Relaxed structures: Pm-3m YMg(111) on Fm-3m YH2(111)

4 cells of YMg(111) on 9 of YH2(111), with [1-10] along [10-1]; the film is strained by +2.4% and +2.4% in the plane and −0.4% along its normal. The learned potential PET-MAD placed the film on the substrate, for up to three pairs of terminations. DFT then relaxed up to 6 Å on each side of the interface, with the rest of the substrate held and the rest of the film rigid, and the same atoms of each slab alone.

The interface (72 H, 24 Mg and 60 Y atoms), relaxed in r2SCAN+rVV10:
156
Lattice="11.013 0 0 -5.5065 9.5376 0 0 0 38.4" pbc="T T F"
H -0.007 2.123 7.25
H 3.664 2.123 7.25
H 7.335 2.123 7.25
H -1.843 5.302 7.25
H 1.828 5.302 7.25
H 5.499 5.302 7.25
H -3.678 8.481 7.25
H -0.007 8.481 7.25
H 3.664 8.481 7.25
Y 1.827 3.175 8.179
Y 5.498 3.175 8.179
Y 9.169 3.175 8.179
Y -0.009 6.354 8.179
Y 3.662 6.354 8.179
Y 7.333 6.354 8.179
Y -1.844 9.533 8.179
Y 1.827 9.533 8.179
Y 5.498 9.533 8.179
H 1.821 1.056 8.859
H 5.492 1.056 8.859
H 9.163 1.056 8.859
H -0.014 4.236 8.859
H 3.657 4.236 8.859
H 7.328 4.236 8.859
H -1.85 7.415 8.859
H 1.821 7.415 8.859
H 5.492 7.415 8.859
H 1.827 3.178 10.373
H 5.498 3.178 10.373
H 9.169 3.178 10.373
H -0.009 6.357 10.373
H 3.662 6.357 10.373
H 7.333 6.357 10.373
H -1.844 9.536 10.373
H 1.827 9.536 10.373
H 5.498 9.536 10.373
Y 1.827 1.057 11.146
Y 5.498 1.057 11.146
Y 9.169 1.057 11.146
Y -0.009 4.236 11.146
Y 3.662 4.236 11.146
Y 7.333 4.236 11.146
Y -1.844 7.415 11.146
Y 1.827 7.415 11.146
Y 5.498 7.415 11.146
H -0.008 2.118 11.89
H 3.663 2.118 11.89
H 7.334 2.118 11.89
H -1.844 5.298 11.89
H 1.827 5.298 11.89
H 5.498 5.298 11.89
H -3.679 8.477 11.89
H -0.008 8.477 11.89
H 3.663 8.477 11.89
H 5.496 1.028 13.38
H 9.169 1.028 13.38
H 1.827 1.058 13.39
H 7.331 4.239 13.367
H 0.017 4.253 13.38
H 3.636 4.252 13.379
H -1.819 7.434 13.38
H 5.472 7.432 13.379
H 1.826 7.417 13.454
Y -0.013 2.121 14.08
Y 3.661 2.121 14.078
Y 7.333 2.09 14.083
Y -1.82 5.312 14.083
Y 5.469 5.314 14.084
Y -3.683 8.476 14.078
Y 1.823 5.285 14.219
Y -0.021 8.484 14.217
Y 3.671 8.486 14.219
H 5.504 3.183 14.732
H 9.162 3.182 14.737
H 7.332 6.349 14.733
H 0.013 0.013 14.918
H 3.639 0.012 14.916
H 1.825 3.152 14.918
H 0.007 6.367 15.029
H 3.643 6.369 15.032
H 1.826 9.518 15.029
H -0.016 2.123 16.315
H 3.675 2.124 16.308
H 7.333 2.066 16.322
H -1.799 5.325 16.322
H 5.453 5.324 16.322
H -3.678 8.463 16.309
H 1.825 5.333 16.54
H 0.024 8.458 16.536
H 3.631 8.461 16.541
Y 5.543 3.205 16.872
Y 9.128 3.202 16.877
Y 7.332 6.306 16.872
H 1.827 1.059 17.123
Y 3.654 0.005 17.156
Y 1.834 3.166 17.164
Y -5.501 9.537 17.164
Y 7.333 0.11 17.376
Y -0.105 6.303 17.376
Y 3.753 6.305 17.367
H 7.335 4.238 17.5
H 1.826 7.418 17.903
H 5.331 1.306 17.961
H 9.342 1.306 17.97
H -0.136 3.965 17.968
H 3.8 3.962 17.983
H -2.141 7.439 17.96
H 5.807 7.438 17.983
Y -0.772 2.562 19.747
Y 4.481 2.553 19.75
Y -3.644 7.555 19.75
Mg 7.349 4.232 19.885
Y 1.841 7.41 20.043
Mg 1.842 4.308 20.536
Mg -0.831 8.955 20.518
Mg 4.529 8.962 20.536
Y 1.841 1.053 21.567
Y 7.348 1.189 21.619
Y -1.029 5.753 21.619
Y 4.712 5.754 21.62
Mg -0.873 2.62 22.87
Mg 4.551 2.631 22.881
Mg -3.676 7.455 22.881
Mg 1.831 7.418 23.002
Y 7.343 4.235 23.702
Y 1.837 4.258 23.76
Y -0.904 8.997 23.75
Y 4.572 8.992 23.76
Mg 1.827 1.062 24.962
Mg 7.334 1.062 24.962
Mg -0.926 5.831 24.962
Mg 4.581 5.831 24.962
Y -0.926 2.652 26.055
Y 4.581 2.652 26.055
Y -3.679 7.421 26.055
Y 1.827 7.421 26.055
Mg 1.83 4.24 27.049
Mg 7.336 4.24 27.049
Mg -0.924 9.009 27.049
Mg 4.583 9.009 27.049
Y 1.825 1.058 28.214
Y 7.332 1.058 28.214
Y -0.928 5.827 28.214
Y 4.579 5.827 28.214
Mg -0.924 2.646 29.474
Mg 4.583 2.646 29.474
Mg -3.677 7.415 29.474
Mg 1.829 7.415 29.474
Y 1.829 4.235 30.197
Y 7.335 4.235 30.197
Y -0.924 9.004 30.197
Y 4.582 9.004 30.197
Mg 1.829 1.059 31.227
Mg 7.336 1.059 31.227
Mg -0.924 5.828 31.227
Mg 4.582 5.828 31.227

The strained slab of Pm-3m YMg(111) alone (24 Mg and 24 Y atoms), relaxed in r2SCAN+rVV10:
48
Lattice="11.013 0 0 -5.5065 9.5376 0 0 0 25.6" pbc="T T F"
Y -0.901 2.641 7.003
Y 4.606 2.642 7.003
Y -3.654 7.409 7.003
Y 1.853 7.41 7.003
Mg 1.842 4.238 7.892
Mg 7.348 4.237 7.893
Mg -0.911 9.006 7.891
Mg 4.595 9.006 7.892
Y 1.844 1.053 8.967
Y 7.35 1.052 8.967
Y -0.91 5.822 8.967
Y 4.597 5.822 8.967
Mg -0.908 2.638 10.152
Mg 4.598 2.638 10.152
Mg -3.662 7.407 10.152
Mg 1.845 7.407 10.152
Y 1.834 4.231 11.148
Y 7.341 4.231 11.148
Y -0.919 9 11.148
Y 4.588 9 11.148
Mg 1.828 1.053 12.292
Mg 7.334 1.053 12.292
Mg -0.925 5.821 12.292
Mg 4.581 5.821 12.292
Y -0.925 2.642 13.385
Y 4.581 2.642 13.385
Y -3.679 7.411 13.385
Y 1.828 7.411 13.385
Mg 1.83 4.231 14.379
Mg 7.337 4.231 14.379
Mg -0.923 9 14.379
Mg 4.584 9 14.379
Y 1.826 1.049 15.544
Y 7.332 1.049 15.544
Y -0.927 5.817 15.544
Y 4.579 5.817 15.544
Mg -0.923 2.637 16.804
Mg 4.583 2.637 16.804
Mg -3.677 7.405 16.804
Mg 1.83 7.405 16.804
Y 1.829 4.226 17.526
Y 7.336 4.226 17.526
Y -0.924 8.994 17.526
Y 4.583 8.994 17.526
Mg 1.83 1.049 18.557
Mg 7.336 1.049 18.557
Mg -0.923 5.818 18.557
Mg 4.583 5.818 18.557

The interface (72 H, 24 Mg and 60 Y atoms), relaxed in r2SCAN+rVV10:
156
Lattice="11.013 0 0 -5.5065 9.5376 0 0 0 38.4" pbc="T T F"
H -0.007 2.123 7.325
H 3.664 2.123 7.325
H 7.335 2.123 7.325
H -1.843 5.302 7.325
H 1.828 5.302 7.325
H 5.499 5.302 7.325
H -3.678 8.481 7.325
H -0.007 8.481 7.325
H 3.664 8.481 7.325
Y 1.827 3.175 8.254
Y 5.498 3.175 8.254
Y 9.169 3.175 8.254
Y -0.009 6.354 8.254
Y 3.662 6.354 8.254
Y 7.333 6.354 8.254
Y -1.844 9.533 8.254
Y 1.827 9.533 8.254
Y 5.498 9.533 8.254
H 1.821 1.056 8.935
H 5.492 1.056 8.935
H 9.163 1.056 8.935
H -0.014 4.236 8.935
H 3.657 4.236 8.935
H 7.328 4.236 8.935
H -1.85 7.415 8.935
H 1.821 7.415 8.935
H 5.492 7.415 8.935
H 1.827 3.178 10.449
H 5.498 3.178 10.449
H 9.169 3.178 10.449
H -0.009 6.357 10.449
H 3.662 6.357 10.449
H 7.333 6.357 10.449
H -1.844 9.536 10.449
H 1.827 9.536 10.449
H 5.498 9.536 10.449
Y 1.827 1.057 11.222
Y 5.498 1.057 11.222
Y 9.169 1.057 11.222
Y -0.009 4.236 11.222
Y 3.662 4.236 11.222
Y 7.333 4.236 11.222
Y -1.844 7.415 11.222
Y 1.827 7.415 11.222
Y 5.498 7.415 11.222
H -0.008 2.118 11.965
H 3.663 2.118 11.965
H 7.334 2.118 11.965
H -1.844 5.298 11.965
H 1.827 5.298 11.965
H 5.498 5.298 11.965
H -3.679 8.477 11.965
H -0.008 8.477 11.965
H 3.663 8.477 11.965
H 5.481 1.052 13.438
H 9.185 1.051 13.437
H 7.332 4.257 13.438
H 1.826 1.031 13.474
H -0.014 4.237 13.457
H 3.668 4.236 13.456
H -1.869 7.433 13.476
H 1.826 7.424 13.457
H 5.522 7.434 13.474
Y 7.333 2.12 14.125
Y -0.007 2.093 14.211
Y 3.661 2.092 14.211
Y -1.871 5.313 14.212
Y 1.829 5.298 14.189
Y 5.521 5.314 14.211
Y -0.034 8.494 14.211
Y 3.686 8.49 14.211
Y -3.684 8.481 14.324
H 5.496 3.181 14.846
H 9.171 3.181 14.849
H 1.827 9.536 14.849
H -0.02 6.365 14.948
H 1.828 3.169 14.952
H 3.672 6.363 14.951
H 7.333 6.371 15.079
H -1.854 9.533 15.079
H 5.506 9.534 15.082
H 7.336 2.119 16.297
H -0.012 2.081 16.48
H 3.669 2.078 16.478
H -1.882 5.316 16.477
H 1.83 5.299 16.468
H 5.539 5.316 16.478
H -0.041 8.504 16.477
H 3.697 8.503 16.48
H -3.678 8.479 16.716
Y 7.335 0.03 17.001
Y 5.527 3.164 16.998
Y 9.144 3.165 17.001
Y 1.83 3.176 17.143
Y -0.009 6.36 17.139
Y 3.668 6.36 17.143
Y 3.747 0.049 17.384
Y 10.92 0.052 17.385
Y 7.334 6.266 17.384
H -0.062 4.207 17.689
H 3.724 4.206 17.691
H 1.829 7.482 17.689
H 5.912 1.298 18.162
H 8.768 1.293 18.156
H 7.335 3.759 18.165
H 1.823 1.143 18.274
H -1.769 7.377 18.265
H 5.425 7.385 18.273
Mg -0.451 3.986 19.61
Mg 4.131 3.973 19.611
Mg 1.823 7.929 19.609
Mg -3.683 8.483 19.667
Y 7.335 2.119 19.926
Y 1.836 1.88 20.47
Y -1.15 7.019 20.466
Y 4.794 7.008 20.47
Mg 1.836 5.296 21.22
Mg 7.337 5.247 21.349
Mg 4.63 0.555 21.351
Mg 10.057 0.553 21.353
Y -0.934 3.705 22.629
Y 4.605 3.698 22.627
Y 1.831 8.492 22.628
Y -3.672 8.477 22.701
Mg 7.348 2.115 23.503
Mg 1.839 2.118 23.696
Mg -0.912 6.885 23.696
Mg 4.591 6.884 23.696
Y 4.598 0.523 24.73
Y 10.104 0.523 24.73
Y 1.845 5.292 24.73
Y 7.351 5.292 24.73
Mg -0.909 3.703 25.823
Mg 4.598 3.703 25.823
Mg -3.662 8.472 25.823
Mg 1.845 8.472 25.823
Y 1.845 2.108 26.913
Y 7.351 2.108 26.913
Y -0.909 6.877 26.913
Y 4.598 6.877 26.913
Mg 4.599 0.522 27.949
Mg 10.106 0.522 27.949
Mg 1.846 5.291 27.949
Mg 7.353 5.291 27.949
Y -0.903 3.701 29.138
Y 4.603 3.701 29.138
Y -3.657 8.47 29.138
Y 1.85 8.47 29.138
Mg 1.847 2.112 30.185
Mg 7.354 2.112 30.185
Mg -0.906 6.881 30.185
Mg 4.601 6.881 30.185
Y 4.602 0.518 31.062
Y 10.108 0.518 31.062
Y 1.848 5.287 31.062
Y 7.355 5.287 31.062

The strained slab of Pm-3m YMg(111) alone (24 Mg and 24 Y atoms), relaxed in r2SCAN+rVV10:
48
Lattice="11.013 0 0 -5.5065 9.5376 0 0 0 25.6" pbc="T T F"
Mg -0.928 3.704 7.046
Mg 4.589 3.708 7.044
Mg -3.664 8.484 7.044
Mg 1.844 8.463 7.046
Y 1.832 2.121 8.088
Y 7.336 2.104 8.086
Y -0.918 6.881 8.086
Y 4.601 6.88 8.088
Mg 4.581 0.523 8.794
Mg 10.097 0.525 8.784
Mg 1.842 5.303 8.791
Mg 7.349 5.285 8.799
Y -0.914 3.705 10.065
Y 4.587 3.705 10.063
Y -3.675 8.474 10.063
Y 1.834 8.479 10.064
Mg 1.84 2.116 11.237
Mg 7.347 2.123 11.236
Mg -0.915 6.889 11.235
Mg 4.59 6.887 11.237
Y 4.59 0.532 12.224
Y 10.096 0.532 12.224
Y 1.837 5.301 12.224
Y 7.343 5.301 12.224
Mg -0.917 3.711 13.317
Mg 4.59 3.711 13.317
Mg -3.67 8.48 13.317
Mg 1.837 8.48 13.317
Y 1.836 2.117 14.406
Y 7.343 2.117 14.406
Y -0.917 6.886 14.406
Y 4.59 6.886 14.406
Mg 4.591 0.53 15.442
Mg 10.098 0.53 15.442
Mg 1.838 5.299 15.442
Mg 7.345 5.299 15.442
Y -0.911 3.709 16.632
Y 4.595 3.709 16.632
Y -3.665 8.478 16.632
Y 1.842 8.478 16.632
Mg 1.839 2.121 17.678
Mg 7.346 2.121 17.678
Mg -0.914 6.889 17.678
Mg 4.593 6.889 17.678
Y 4.594 0.526 18.556
Y 10.1 0.526 18.556
Y 1.84 5.295 18.556
Y 7.347 5.295 18.556
